Relaxed structures from a DFT study of an O vacancy near the interface of Al2O3 on Al0.25Ga0.75N(0001)

They can include metastable forms and reference structures, such as a clean host or a free molecule. Learned potentials proposed many of the starting structures, and made any amorphous part.

A periodic cell (Al71Ga56H4N75O78, charge +1, net moment 1 μB), relaxed in r2SCAN:
284
Lattice="11.4785 0 0 -0.4415 11.47 0 -0.3357 -0.4538 23.5157" pbc="T T T"
N 3.494 0.879 0.022
N 5.576 3.173 0.034
N 2.529 3.996 0.127
N 10.951 4.788 0.125
N 7.84 5.489 0.065
N 0.803 10.085 0.065
N 0.359 1.678 0.195
N 8.723 2.396 0.155
N 4.711 6.287 0.199
N 6.92 8.589 0.18
N 6.538 0.161 0.313
N 1.737 7.076 0.277
N 10.039 7.841 0.32
N 3.951 9.325 0.254
N 9.116 10.917 0.33
Al 5.177 1.452 0.731
Ga 2.184 2.174 0.727
Ga 7.348 3.714 0.692
Ga 10.478 2.997 0.754
Ga 4.323 4.462 0.768
Ga 1.224 5.251 0.811
Ga 9.57 5.997 0.811
Ga 6.538 6.761 0.78
Al 3.488 7.57 0.846
Ga 2.569 10.617 0.766
Ga 10.959 11.336 0.807
Al 8.284 0.715 0.881
Ga 0.355 8.344 0.85
Ga 8.667 9.087 0.899
Al 5.668 9.834 0.86
N 5.177 1.389 2.671
N 2.16 2.163 2.698
N 10.521 2.963 2.703
N 7.401 3.722 2.684
N 4.323 4.486 2.724
N 6.527 6.794 2.732
N 3.405 7.555 2.73
N 5.666 9.888 2.744
N 2.559 10.663 2.722
N 10.954 11.366 2.746
N 8.244 0.678 2.757
N 1.246 5.299 2.758
N 9.616 6.009 2.761
N 0.399 8.3 2.789
N 8.729 9.086 2.814
Al 6.508 0.178 3.338
Al 3.451 0.927 3.335
Ga 0.374 1.692 3.348
Ga 8.739 2.47 3.347
Ga 5.643 3.188 3.32
Ga 2.556 3.969 3.339
Ga 3.877 9.358 3.347
Ga 10.956 4.741 3.373
Ga 7.836 5.498 3.352
Ga 4.758 6.279 3.351
Al 1.691 7.04 3.369
Ga 10.075 7.803 3.377
Ga 6.956 8.575 3.401
Ga 0.815 10.11 3.39
Ga 9.169 10.888 3.386
N 6.531 0.172 5.239
N 3.42 0.891 5.252
N 0.33 1.716 5.304
N 8.794 2.471 5.304
N 5.658 3.209 5.278
N 2.562 3.969 5.291
N 10.943 4.699 5.332
N 7.823 5.539 5.305
N 4.809 6.308 5.309
N 1.684 7.031 5.265
N 10.049 7.835 5.328
N 3.854 9.38 5.299
N 0.842 10.122 5.335
N 9.185 10.836 5.339
N 7 8.557 5.352
Ga -0.073 -0.088 5.945
Ga 8.296 0.677 5.913
Ga 5.19 1.424 5.898
Ga 2.114 2.187 5.936
Al 10.517 2.948 5.928
Ga 7.429 3.728 5.908
Ga 4.335 4.501 5.888
Ga 1.243 5.25 5.931
Ga 9.62 6.019 5.901
Al 6.545 6.801 5.901
Ga 3.445 7.574 5.913
Ga 0.368 8.322 5.918
Al 8.745 9.083 5.916
Ga 5.646 9.862 5.911
Al 2.567 10.626 5.918
N 10.515 2.888 7.835
N 4.296 4.491 7.834
N 9.644 6.004 7.845
N 6.558 6.802 7.792
N 8.766 9.098 7.814
N 2.591 10.602 7.82
N -0.033 -0.057 7.906
N 8.299 0.704 7.874
N 5.183 1.441 7.852
N 2.082 2.225 7.92
N 7.461 3.696 7.865
N 1.285 5.221 7.904
N 3.457 7.615 7.872
N 0.382 8.31 7.867
N 5.604 9.868 7.865
Al 8.769 2.444 8.447
Ga 5.654 3.231 8.434
Ga 7.868 5.518 8.449
Ga 4.788 6.294 8.411
Ga 6.979 8.608 8.43
Ga 6.522 0.185 8.496
Ga 3.42 0.916 8.498
Al 0.352 1.685 8.519
Al 2.597 3.967 8.47
Ga 10.945 4.702 8.454
Ga 1.702 7.041 8.495
Ga 10.087 7.795 8.454
Al 3.876 9.372 8.467
Ga 0.832 10.09 8.518
Ga 9.214 10.889 8.47
N 8.796 2.461 10.336
N 4.811 6.278 10.338
N 5.634 3.266 10.378
N 2.682 3.979 10.392
N 10.935 4.659 10.405
N 7.852 5.531 10.412
N 10.103 7.781 10.394
N 6.96 8.683 10.381
N 3.875 9.406 10.371
N 9.237 10.894 10.417
N 6.482 0.193 10.469
N 3.397 0.883 10.474
N 0.328 1.681 10.475
N 1.716 7.013 10.485
N 0.877 10.044 10.491
Ga 7.437 3.712 10.907
Ga 1.254 5.183 10.892
Ga 8.783 9.107 10.923
Ga 5.15 1.51 11.022
Ga 2.113 2.22 11.03
Al 10.477 2.926 11.017
Al 4.413 4.56 10.974
Ga 6.553 6.854 10.962
Ga 3.52 7.585 10.96
Al 5.615 9.895 10.983
Ga -0.035 -0.172 11.137
Ga 8.304 0.68 11.052
Ga 9.631 6 11.097
Ga 0.366 8.254 11.112
Al 2.576 10.598 11.107
H 8.338 0.702 12.589
O 4.745 4.759 12.742
O 1.089 4.959 12.736
O 5.366 9.845 12.733
O 7.364 3.412 12.761
O 6.698 7.271 12.774
O 3.897 7.437 12.769
O 9.094 9.044 12.762
O 4.766 2.023 12.854
O 10.413 2.95 12.861
O 2.62 10.792 12.912
O 1.899 2.386 12.967
O 0.213 7.897 13.044
O -0.208 10.776 12.961
Al 5.703 3.402 13.61
Al 0.542 3.464 13.619
Al 8.088 7.921 13.612
Al 8.778 2.854 13.747
Al 5.283 8.244 13.708
Al 3.951 5.991 13.809
Al 0.75 6.356 13.783
Al 4.195 10.691 13.818
Al 10.631 9.283 13.853
Al 3.348 2.169 13.975
Al 1.606 -0.27 14.187
O 8.68 1.285 14.63
O 2.352 6.173 14.639
O 10.99 5.437 14.652
O 5.532 0.363 14.825
O 4.117 3.575 14.835
O 9.354 7.456 14.767
O 6.893 8.63 14.807
O 5.088 6.752 14.908
O 4.205 9.273 14.863
O 3.071 0.727 15.012
O 0.413 0.824 15.034
O 6.638 2.887 15.087
O 8.958 3.964 15.068
Al 9.235 5.707 15.118
O 0.719 9.685 15.118
O 9.466 10.151 15.098
Al 10.149 0.429 15.259
Al 7.025 1.076 15.435
O 0.838 3.37 15.366
O 7.439 5.793 15.676
Al 7.993 9.567 15.902
Al 6.459 7.225 16.034
Al 7.396 4.066 16.247
Al -0.075 4.729 16.311
Al 4.486 0.754 16.36
Al 2.326 6.367 16.413
O 7.288 11.043 16.438
Al 0.545 1.923 16.546
Al 4.302 3.866 16.59
Al 3.996 9.034 16.564
O 2.474 8.114 16.724
O 10.305 1.253 16.787
Al 0.954 9.13 16.772
O 9.712 5.736 16.901
O 0.72 6.139 16.902
O 6.13 1.34 17.037
O 7.975 8.17 16.99
O 3.79 2.269 17.136
Al 9.588 7.479 17.181
O 5.279 7.943 17.226
O 5.877 4.355 17.283
O 3.244 5.137 17.28
O 10.763 8.785 17.33
O 3.934 10.663 17.298
O -0.219 3.408 17.527
O 8.48 3.683 17.672
Al 9.611 2.371 17.945
Al 7.145 0.318 17.957
O 1.489 1.32 17.981
O 1.534 9.813 18.358
Al 9.046 5.181 18.619
O 8.474 1.125 18.67
Al 3.274 2.241 18.83
O 9.687 7.124 18.969
Al 5.05 7.581 18.959
Al 10.296 9.27 19.048
Al 1.526 -0.069 19.108
Al 5.854 4.527 19.103
O 5.891 10.713 19.092
O 2.095 3.596 19.19
Al 2.903 5.228 19.247
O 3.726 8.738 19.249
O 8.673 10.034 19.196
Al 4.077 10.575 19.225
O -0.634 10.96 19.219
Al 0.275 3.367 19.33
O 4.628 5.915 19.307
O 1.674 6.567 19.366
O 3.384 0.525 19.463
O 10.548 2.078 19.477
O 10.643 4.845 19.482
Al 1.938 8.372 19.528
Al 9.833 0.416 19.583
O 4.769 3.164 19.556
O 7.505 5.1 19.59
Al -0.178 6.567 19.727
Al 7.101 9.611 19.726
O 6.495 8.013 19.789
O 0.124 8.428 19.963
O 1.585 -0.351 21.028
O 6.706 1.99 21.22
O 0.54 3.525 21.213
O 3.025 5.034 21.173
O 3.979 10.529 21.188
O 9.283 0.528 21.3
O 2.051 8.584 21.348
O 3.382 2.193 21.435
Al 5.213 2.834 21.445
O 5.776 4.67 21.409
O 8.93 3.764 21.471
Al 7.576 5.037 21.54
O 10.814 6.273 21.472
O 7.229 9.672 21.492
Al 3.174 0.371 21.57
O 8.008 6.833 21.6
O 4.816 7.555 21.579
O 10.011 9.195 21.597
Al 0.483 9.517 21.647
Al 10.589 4.451 21.74
Al 8.322 2.036 21.779
Al 2.227 3.55 21.767
Al 4.452 5.808 21.85
Al 6.619 7.987 21.754
Al 3.67 8.921 21.91
Al 9.618 7.452 22.011
Al 8.739 10.392 22.032
H 0.019 1.202 22.689
H 6.231 -0.309 22.803
H 1.369 6.641 22.771

A periodic cell (Al71Ga56H4N75O78, charge +2), relaxed in r2SCAN:
284
Lattice="11.4785 0 0 -0.4415 11.47 0 -0.3357 -0.4538 23.5157" pbc="T T T"
N 3.499 0.881 0.027
N 5.58 3.176 0.04
N 2.533 3.999 0.133
N 10.954 4.789 0.138
N 7.843 5.491 0.073
N 0.807 10.085 0.071
N 0.362 1.681 0.199
N 8.726 2.4 0.163
N 4.715 6.291 0.203
N 6.925 8.591 0.186
N 6.543 0.163 0.316
N 1.74 7.078 0.284
N 10.042 7.844 0.323
N 3.957 9.327 0.258
N 9.122 10.918 0.336
Al 5.182 1.455 0.732
Ga 2.188 2.176 0.726
Ga 7.351 3.716 0.697
Ga 10.481 2.999 0.759
Ga 4.327 4.465 0.769
Ga 1.228 5.253 0.816
Ga 9.573 6.001 0.815
Ga 6.541 6.764 0.783
Al 3.492 7.573 0.846
Ga 2.575 10.619 0.766
Ga 10.964 11.339 0.806
Al 8.288 0.717 0.882
Ga 0.357 8.345 0.852
Ga 8.671 9.089 0.902
Al 5.673 9.837 0.861
N 5.181 1.393 2.674
N 2.164 2.166 2.699
N 10.524 2.967 2.712
N 7.404 3.728 2.692
N 4.326 4.49 2.727
N 6.531 6.797 2.739
N 3.409 7.559 2.732
N 5.669 9.893 2.747
N 2.563 10.667 2.723
N 10.959 11.371 2.746
N 8.247 0.682 2.759
N 1.249 5.301 2.767
N 9.619 6.013 2.77
N 0.4 8.304 2.794
N 8.733 9.089 2.82
Al 6.51 0.183 3.335
Al 3.455 0.931 3.332
Ga 0.38 1.695 3.343
Ga 8.741 2.473 3.343
Ga 5.645 3.192 3.316
Ga 2.561 3.971 3.334
Ga 4.76 6.282 3.347
Ga 3.88 9.362 3.343
Ga 10.959 4.745 3.374
Ga 7.839 5.503 3.355
Al 1.696 7.045 3.364
Ga 10.078 7.806 3.378
Ga 6.957 8.58 3.397
Ga 0.82 10.116 3.383
Ga 9.174 10.894 3.38
N 6.533 0.179 5.237
N 3.423 0.897 5.252
N 0.335 1.72 5.302
N 8.795 2.476 5.304
N 5.66 3.213 5.279
N 2.568 3.972 5.289
N 10.945 4.706 5.348
N 7.828 5.545 5.321
N 4.811 6.313 5.31
N 1.69 7.037 5.263
N 10.051 7.839 5.342
N 3.856 9.386 5.298
N 0.846 10.13 5.331
N 9.188 10.845 5.336
N 6.999 8.564 5.352
Ga -0.069 -0.082 5.935
Ga 8.295 0.682 5.904
Ga 5.192 1.429 5.893
Ga 2.119 2.19 5.931
Al 10.52 2.944 5.913
Ga 7.429 3.727 5.896
Ga 4.34 4.506 5.881
Ga 1.257 5.256 5.913
Ga 9.623 6.024 5.904
Al 6.542 6.81 5.891
Ga 3.45 7.582 5.905
Ga 0.379 8.331 5.9
Al 8.742 9.096 5.901
Ga 5.645 9.871 5.902
Al 2.571 10.633 5.911
N 10.519 2.881 7.827
N 4.302 4.497 7.833
N 6.551 6.813 7.79
N 8.758 9.118 7.805
N 2.594 10.61 7.817
N -0.03 -0.052 7.9
N 8.296 0.714 7.868
N 5.185 1.446 7.851
N 2.085 2.231 7.92
N 7.458 3.699 7.863
N 1.302 5.227 7.894
N 9.648 6.011 7.894
N 3.458 7.622 7.869
N 0.395 8.323 7.856
N 5.603 9.878 7.859
Al 8.769 2.448 8.44
Ga 5.649 3.231 8.431
Ga 10.988 4.673 8.388
Ga 7.829 5.514 8.405
Ga 4.779 6.299 8.406
Ga 10.098 7.852 8.394
Ga 6.971 8.624 8.419
Ga 6.522 0.192 8.492
Ga 3.423 0.922 8.495
Al 0.361 1.683 8.516
Al 2.608 3.968 8.466
Ga 1.707 7.049 8.484
Al 3.876 9.38 8.461
Ga 0.84 10.103 8.51
Ga 9.215 10.912 8.454
N 8.798 2.473 10.33
N 4.814 6.282 10.336
N 5.639 3.275 10.378
N 2.687 3.984 10.392
N 10.957 4.65 10.383
N 7.853 5.542 10.431
N 10.111 7.814 10.376
N 6.952 8.696 10.37
N 3.872 9.412 10.365
N 9.24 10.911 10.4
N 6.484 0.201 10.467
N 3.399 0.889 10.474
N 0.329 1.688 10.477
N 1.716 7.019 10.475
N 0.874 10.051 10.485
Ga 9.667 6.006 10.597
Ga 7.436 3.701 10.916
Ga 1.282 5.194 10.899
Ga 8.763 9.139 10.901
Ga 8.302 0.687 11.049
Ga 5.151 1.514 11.025
Ga 2.117 2.222 11.034
Al 10.474 2.916 11.024
Al 4.417 4.564 10.979
Ga 6.537 6.882 10.961
Ga 3.521 7.594 10.956
Al 5.603 9.909 10.99
Ga -0.036 -0.169 11.139
Ga 0.388 8.269 11.118
Al 2.574 10.603 11.104
H 8.345 0.717 12.584
O 4.743 4.762 12.745
O 1.057 4.972 12.73
O 9.061 9.088 12.727
O 5.336 9.861 12.738
O 7.371 3.439 12.767
O 6.673 7.295 12.765
O 3.873 7.441 12.765
O 4.77 2.023 12.855
O 10.399 2.976 12.859
O 2.598 10.783 12.904
O 1.901 2.402 12.966
O 0.183 7.879 13.022
O -0.221 10.763 12.958
Al 5.701 3.403 13.622
Al 0.537 3.469 13.62
Al 8.018 8.014 13.595
Al 5.235 8.268 13.719
Al 8.767 2.86 13.774
Al 3.946 5.995 13.809
Al 0.744 6.36 13.8
Al 10.604 9.268 13.839
Al 4.165 10.72 13.838
Al 3.348 2.164 13.978
Al 1.156 11.171 14.188
O 8.691 1.28 14.631
O 2.349 6.168 14.639
O 9.301 7.397 14.592
O 10.975 5.447 14.658
O 5.547 0.365 14.835
O 4.129 3.564 14.839
O 6.862 8.666 14.823
O 5.078 6.769 14.901
O 4.17 9.289 14.87
O 3.093 0.696 14.991
O 0.421 0.807 15.039
O 6.662 2.884 15.081
O 8.96 3.982 15.079
O 0.695 9.654 15.117
O 9.454 10.13 15.093
Al 9.21 5.73 15.156
Al 10.154 0.414 15.265
Al 7.037 1.075 15.446
O 0.833 3.366 15.362
O 7.418 5.789 15.702
Al 7.985 9.576 15.924
Al 6.448 7.227 16.033
Al 7.39 4.063 16.266
Al -0.076 4.729 16.308
Al 4.5 0.754 16.371
Al 2.327 6.366 16.42
O 7.303 11.058 16.459
Al 0.546 1.919 16.55
Al 4.3 3.859 16.599
Al 3.987 9.04 16.577
O 2.469 8.112 16.731
O 10.31 1.248 16.788
Al 0.939 9.116 16.783
O 9.7 5.772 16.924
O 0.716 6.142 16.894
O 6.138 1.352 17.044
O 7.989 8.155 16.968
O 3.785 2.261 17.133
O 5.28 7.949 17.227
O 5.873 4.338 17.294
O 3.246 5.135 17.279
Al 9.574 7.485 17.305
O 3.942 10.669 17.309
O 10.75 8.784 17.372
O -0.219 3.41 17.525
O 8.49 3.686 17.675
Al 9.62 2.372 17.947
Al 7.149 0.335 17.976
O 1.491 1.32 17.983
O 1.528 9.813 18.36
Al 9.046 5.164 18.647
O 8.48 1.139 18.682
Al 3.275 2.24 18.833
O 9.672 7.115 19.046
Al 5.056 7.585 18.964
Al 1.537 -0.065 19.115
Al 5.852 4.524 19.114
Al 10.311 9.3 19.099
O 5.897 10.724 19.103
O 2.098 3.598 19.19
O 3.732 8.743 19.247
O 8.677 10.042 19.199
Al 4.085 10.581 19.237
O -0.627 10.981 19.245
Al 0.282 3.372 19.335
Al 2.908 5.228 19.255
O 4.631 5.918 19.307
O 1.678 6.568 19.367
O 3.386 0.527 19.467
O 10.554 2.087 19.48
O 10.655 4.847 19.485
Al 1.947 8.373 19.533
Al 9.837 0.432 19.598
O 4.766 3.162 19.56
O 7.503 5.093 19.6
Al 7.105 9.622 19.737
Al -0.166 6.563 19.756
O 6.505 8.021 19.787
O 0.136 8.428 19.979
O 1.597 -0.355 21.037
O 6.709 1.994 21.224
O 0.545 3.526 21.22
O 3.028 5.037 21.177
O 3.987 10.533 21.193
O 9.286 0.533 21.311
O 3.385 2.195 21.442
O 5.775 4.669 21.414
O 2.064 8.581 21.354
Al 5.213 2.834 21.452
O 8.935 3.767 21.478
Al 7.576 5.036 21.549
O 10.825 6.268 21.492
O 7.234 9.675 21.502
Al 3.18 0.373 21.578
O 8.009 6.831 21.607
O 4.825 7.557 21.579
O 10.013 9.198 21.589
Al 0.498 9.515 21.658
Al 8.323 2.041 21.788
Al 2.231 3.553 21.773
Al 10.595 4.447 21.756
Al 6.626 7.988 21.759
Al 4.455 5.811 21.854
Al 3.68 8.923 21.915
Al 9.62 7.451 22.01
Al 8.744 10.396 22.038
H 0.02 1.207 22.692
H 6.234 -0.307 22.806
H 1.371 6.641 22.779

A periodic cell (Al71Ga56H4N75O78, charge +2), relaxed in HSE06:
284
Lattice="11.4785 0 0 -0.4415 11.47 0 -0.3357 -0.4538 23.5157" pbc="T T T"
N 3.492 0.878 0.026
N 5.572 3.174 0.044
N 2.527 3.995 0.129
N 10.949 4.785 0.138
N 7.836 5.488 0.076
N 0.801 10.083 0.074
N 0.357 1.678 0.205
N 8.72 2.397 0.168
N 4.708 6.289 0.204
N 6.918 8.589 0.187
N 6.535 0.16 0.319
N 1.733 7.076 0.288
N 10.035 7.842 0.322
N 3.949 9.325 0.255
N 9.116 10.916 0.334
Al 5.174 1.452 0.732
Ga 2.183 2.174 0.726
Ga 7.343 3.713 0.697
Ga 10.476 2.996 0.762
Ga 4.318 4.463 0.768
Ga 1.223 5.251 0.814
Ga 9.568 5.998 0.811
Ga 6.533 6.763 0.781
Al 3.486 7.572 0.847
Ga 2.57 10.617 0.765
Ga 10.957 11.337 0.807
Al 8.281 0.713 0.883
Ga 0.35 8.343 0.853
Ga 8.664 9.088 0.899
Al 5.665 9.834 0.861
N 5.174 1.392 2.673
N 2.158 2.164 2.698
N 10.518 2.966 2.713
N 7.397 3.725 2.692
N 4.319 4.488 2.725
N 6.524 6.795 2.738
N 3.403 7.558 2.732
N 5.661 9.889 2.746
N 2.556 10.665 2.721
N 10.951 11.368 2.747
N 8.242 0.678 2.759
N 1.242 5.297 2.765
N 9.612 6.011 2.768
N 0.392 8.302 2.794
N 8.726 9.086 2.818
Al 6.503 0.18 3.33
Al 3.447 0.928 3.33
Ga 0.373 1.692 3.341
Ga 8.734 2.471 3.34
Ga 5.638 3.19 3.313
Ga 2.556 3.969 3.333
Ga 4.753 6.28 3.344
Ga 3.872 9.362 3.34
Ga 10.951 4.744 3.373
Ga 7.832 5.501 3.352
Al 1.689 7.043 3.361
Ga 10.07 7.803 3.376
Ga 6.951 8.577 3.394
Ga 0.814 10.114 3.382
Ga 9.166 10.889 3.378
N 6.526 0.176 5.233
N 3.415 0.896 5.25
N 0.328 1.717 5.299
N 8.787 2.473 5.301
N 5.652 3.211 5.275
N 2.562 3.969 5.287
N 10.938 4.705 5.346
N 7.821 5.543 5.318
N 4.803 6.31 5.306
N 1.683 7.035 5.26
N 10.044 7.835 5.341
N 6.991 8.562 5.348
N 3.849 9.383 5.295
N 0.838 10.128 5.328
N 9.182 10.843 5.334
Ga -0.076 -0.084 5.933
Ga 8.289 0.679 5.899
Ga 5.184 1.426 5.887
Ga 2.11 2.189 5.928
Al 10.512 2.941 5.907
Ga 7.42 3.725 5.891
Ga 4.332 4.503 5.878
Ga 1.251 5.253 5.908
Ga 9.614 6.022 5.904
Al 6.534 6.808 5.887
Ga 3.444 7.581 5.901
Ga 0.373 8.33 5.896
Al 8.734 9.093 5.896
Ga 5.637 9.87 5.897
Al 2.564 10.631 5.906
N 5.176 1.444 7.846
N 10.512 2.879 7.82
N 4.294 4.495 7.829
N 6.542 6.812 7.785
N 0.389 8.322 7.85
N 8.75 9.117 7.8
N 2.586 10.609 7.813
N -0.036 -0.055 7.897
N 8.288 0.713 7.863
N 2.077 2.229 7.916
N 7.448 3.697 7.856
N 1.296 5.226 7.888
N 9.641 6.008 7.896
N 3.451 7.62 7.865
N 5.596 9.878 7.853
Al 8.761 2.448 8.43
Ga 5.64 3.228 8.427
Ga 10.984 4.667 8.38
Ga 7.818 5.511 8.397
Ga 4.77 6.296 8.402
Ga 10.092 7.854 8.385
Ga 6.962 8.623 8.41
Ga 9.208 10.912 8.449
Ga 6.513 0.191 8.487
Ga 3.415 0.92 8.489
Al 0.352 1.681 8.511
Al 2.6 3.967 8.461
Ga 1.7 7.048 8.479
Al 3.87 9.379 8.453
Ga 0.834 10.101 8.505
N 8.789 2.478 10.318
N 4.808 6.279 10.332
N 5.63 3.273 10.373
N 2.677 3.982 10.388
N 10.95 4.649 10.372
N 7.845 5.542 10.421
N 10.103 7.812 10.366
N 6.946 8.696 10.362
N 3.864 9.41 10.357
N 9.233 10.909 10.395
N 6.477 0.201 10.461
N 3.39 0.889 10.466
N 0.322 1.686 10.474
N 1.709 7.016 10.469
N 0.867 10.046 10.48
Ga 9.658 6.003 10.566
Ga 7.426 3.702 10.91
Ga 1.272 5.192 10.894
Ga 3.514 7.593 10.945
Ga 8.757 9.136 10.894
Ga 8.297 0.691 11.032
Ga 5.142 1.512 11.016
Ga 2.109 2.222 11.03
Al 10.465 2.917 11.014
Al 4.408 4.561 10.975
Ga 6.53 6.884 10.953
Al 5.594 9.91 10.981
Ga -0.042 -0.171 11.132
Ga 0.379 8.264 11.112
Al 2.567 10.603 11.096
H 8.348 0.745 12.573
O 4.726 4.755 12.747
O 1.038 4.97 12.723
O 9.06 9.08 12.719
O 5.322 9.867 12.73
O 4.763 2.015 12.845
O 10.387 2.978 12.849
O 7.357 3.437 12.759
O 6.669 7.307 12.755
O 3.875 7.446 12.754
O 2.589 10.782 12.896
O 1.898 2.405 12.963
O 0.178 7.874 13.017
O -0.223 10.759 12.953
Al 5.69 3.391 13.62
Al 0.523 3.466 13.613
Al 8.013 8.016 13.59
Al 5.232 8.276 13.709
Al 8.75 2.858 13.768
Al 3.947 6.008 13.796
Al 0.736 6.353 13.798
Al 10.602 9.266 13.83
Al 4.151 10.724 13.835
Al 3.345 2.149 13.97
Al 1.147 11.16 14.187
O 8.689 1.276 14.624
O 2.35 6.163 14.626
O 9.286 7.39 14.585
O 10.966 5.447 14.655
O 5.542 0.364 14.83
O 4.134 3.532 14.842
O 6.86 8.669 14.817
O 5.078 6.778 14.888
O 4.168 9.292 14.865
O 3.094 0.679 14.98
O 0.419 0.795 15.044
O 6.667 2.879 15.073
O 8.944 3.989 15.067
O 0.684 9.644 15.114
O 9.453 10.13 15.083
Al 9.2 5.73 15.158
Al 10.15 0.413 15.261
Al 7.035 1.07 15.438
O 0.806 3.358 15.355
O 7.41 5.79 15.716
Al 7.989 9.572 15.913
Al 6.445 7.232 16.023
Al 7.388 4.062 16.262
Al -0.086 4.727 16.302
Al 4.503 0.744 16.367
Al 2.328 6.354 16.408
O 7.308 11.053 16.447
Al 0.536 1.917 16.55
Al 4.299 3.841 16.6
Al 3.983 9.034 16.57
O 2.466 8.104 16.719
O 10.304 1.254 16.779
Al 0.931 9.097 16.776
O 9.7 5.767 16.919
O 0.719 6.135 16.877
O 6.14 1.338 17.034
O 7.987 8.158 16.961
O 3.785 2.244 17.139
O 5.274 7.944 17.223
O 5.87 4.32 17.294
O 3.244 5.123 17.27
Al 9.562 7.476 17.309
O 3.939 10.66 17.306
O 10.742 8.771 17.374
O -0.22 3.41 17.525
O 8.491 3.685 17.671
Al 9.618 2.371 17.943
Al 7.151 0.322 17.963
O 1.483 1.322 17.986
O 1.512 9.8 18.354
O 8.48 1.127 18.671
Al 9.043 5.158 18.65
Al 3.271 2.236 18.837
O 9.66 7.084 19.041
Al 5.047 7.583 18.96
Al 1.536 -0.07 19.109
Al 5.846 4.519 19.112
Al 10.319 9.311 19.09
O 5.897 10.716 19.095
O 2.096 3.593 19.196
O 3.72 8.738 19.243
O 8.681 10.033 19.211
Al 4.081 10.573 19.231
O -0.631 10.987 19.244
Al 0.279 3.365 19.333
Al 2.904 5.223 19.253
O 4.625 5.915 19.299
O 1.667 6.562 19.364
O 3.378 0.518 19.462
O 10.543 2.087 19.477
O 10.65 4.836 19.49
Al 1.934 8.367 19.531
Al 9.83 0.434 19.599
O 4.759 3.163 19.563
O 7.498 5.079 19.603
Al 7.104 9.618 19.739
Al -0.178 6.554 19.756
O 6.489 8.024 19.79
O 0.121 8.419 19.977
O 1.594 -0.363 21.032
O 6.704 2.004 21.233
O 0.541 3.522 21.218
O 3.026 5.032 21.174
O 3.978 10.526 21.187
O 9.274 0.532 21.31
O 2.052 8.577 21.349
O 3.381 2.187 21.439
O 5.767 4.67 21.417
Al 5.207 2.837 21.455
O 8.929 3.764 21.487
O 10.812 6.262 21.491
O 7.232 9.668 21.502
Al 3.174 0.365 21.574
Al 7.569 5.03 21.551
O 7.999 6.828 21.608
O 4.816 7.553 21.581
O 10.013 9.196 21.599
Al 0.492 9.514 21.661
Al 8.314 2.041 21.795
Al 2.228 3.548 21.766
Al 10.589 4.442 21.753
Al 6.617 7.985 21.759
Al 4.448 5.808 21.856
Al 3.67 8.919 21.91
Al 9.611 7.448 22.01
Al 8.74 10.392 22.036
H 0.013 1.206 22.701
H 6.227 -0.311 22.811
H 1.367 6.641 22.785
